Relaxed point defects in TiIr3Al2 (P-3m1)

Each is one defect in a periodic cell, named by the atoms that it adds and removes. Nearby atoms may have rearranged, and its site needn't be the most stable one. Unless it was free, the lattice is the bulk crystal's, which may come from another functional.

One Ti vacancy (Al32Ir48Ti15, net moment 10.6 μB), relaxed in r2SCAN:
95
Lattice="-8.71 7.3337 -0.1383 -8.71 -7.3337 0.1383 0 -7.5299 10.68" pbc="T T T"
Ti -13.094 0 0
Ti -8.71 0 0
Ti -4.326 0 0
Ti -10.872 -3.686 0.073
Ti -6.548 -3.686 0.073
Ir -8.71 4.861 0.794
Ir -13.066 -2.463 0.93
Ir -8.71 -2.454 0.935
Ir -4.354 -2.463 0.93
Ir -10.898 1.209 0.852
Ir -6.522 1.209 0.852
Ir -2.18 1.21 0.852
Ir -6.53 -6.123 0.99
Al -8.71 2.442 1.711
Al -8.71 -4.976 1.809
Al -13.031 -4.927 1.849
Al -4.389 -4.927 1.849
Al -15.287 -1.227 1.753
Al -10.889 -1.24 1.794
Al -6.531 -1.24 1.794
Al -2.133 -1.227 1.753
Ir -13.078 -0.054 2.634
Ir -4.342 -0.054 2.634
Ir -8.71 -0.034 2.641
Ir -15.222 -3.711 2.698
Ir -10.868 -3.696 2.704
Ir -6.552 -3.696 2.704
Ir -2.198 -3.711 2.698
Ir -8.71 -7.384 2.756
Al -8.71 4.817 3.395
Al -13.055 -2.514 3.546
Al -4.365 -2.514 3.546
Al -10.888 1.155 3.481
Al -6.531 1.155 3.481
Al -10.875 -6.176 3.592
Al -6.545 -6.176 3.592
Al -8.71 -2.497 3.556
Ir -15.235 -1.303 4.397
Ir -10.884 -1.293 4.435
Ir -6.536 -1.293 4.435
Ir -2.185 -1.303 4.397
Ir -8.71 2.364 4.355
Ir -13.062 -4.97 4.479
Ir -8.71 -4.952 4.463
Ir -4.358 -4.97 4.479
Ti -15.243 -3.765 5.34
Ti -10.882 -3.765 5.34
Ti -6.538 -3.765 5.34
Ti -2.177 -3.765 5.34
Ti -8.71 -0.101 5.329
Ti -4.355 -0.098 5.271
Ti -8.71 -7.429 5.351
Ti -4.355 -7.432 5.409
Ir -10.884 -6.237 6.245
Ir -6.536 -6.237 6.245
Ir -13.062 -2.56 6.201
Ir -8.71 -2.578 6.217
Ir -4.358 -2.56 6.201
Ir -8.71 -9.894 6.325
Ir -15.235 -6.227 6.283
Ir -2.185 -6.227 6.283
Al -13.055 -5.016 7.134
Al -8.71 -5.033 7.124
Al -4.365 -5.016 7.134
Al -10.875 -1.354 7.088
Al -6.545 -1.354 7.088
Al -10.888 -8.685 7.199
Al -6.531 -8.685 7.199
Al -8.71 -12.347 7.285
Ir -8.71 -0.146 7.924
Ir -13.078 -7.476 8.046
Ir -8.71 -7.496 8.039
Ir -4.342 -7.476 8.046
Ir -15.222 -3.819 7.982
Ir -10.868 -3.834 7.976
Ir -6.552 -3.834 7.976
Ir -2.198 -3.819 7.982
Al -13.031 -2.603 8.831
Al -4.389 -2.603 8.831
Al -15.287 -6.303 8.927
Al -10.889 -6.29 8.886
Al -6.531 -6.29 8.886
Al -2.133 -6.303 8.927
Al -8.71 -2.554 8.871
Al -8.71 -9.972 8.969
Ir -8.71 -5.076 9.745
Ir -6.53 -1.406 9.69
Ir -10.898 -8.739 9.828
Ir -6.522 -8.739 9.828
Ir -2.18 -8.74 9.828
Ir -13.066 -5.067 9.75
Ir -4.354 -5.067 9.75
Ir -8.71 -12.391 9.886
Ti -10.872 -3.844 10.607
Ti -6.548 -3.844 10.607
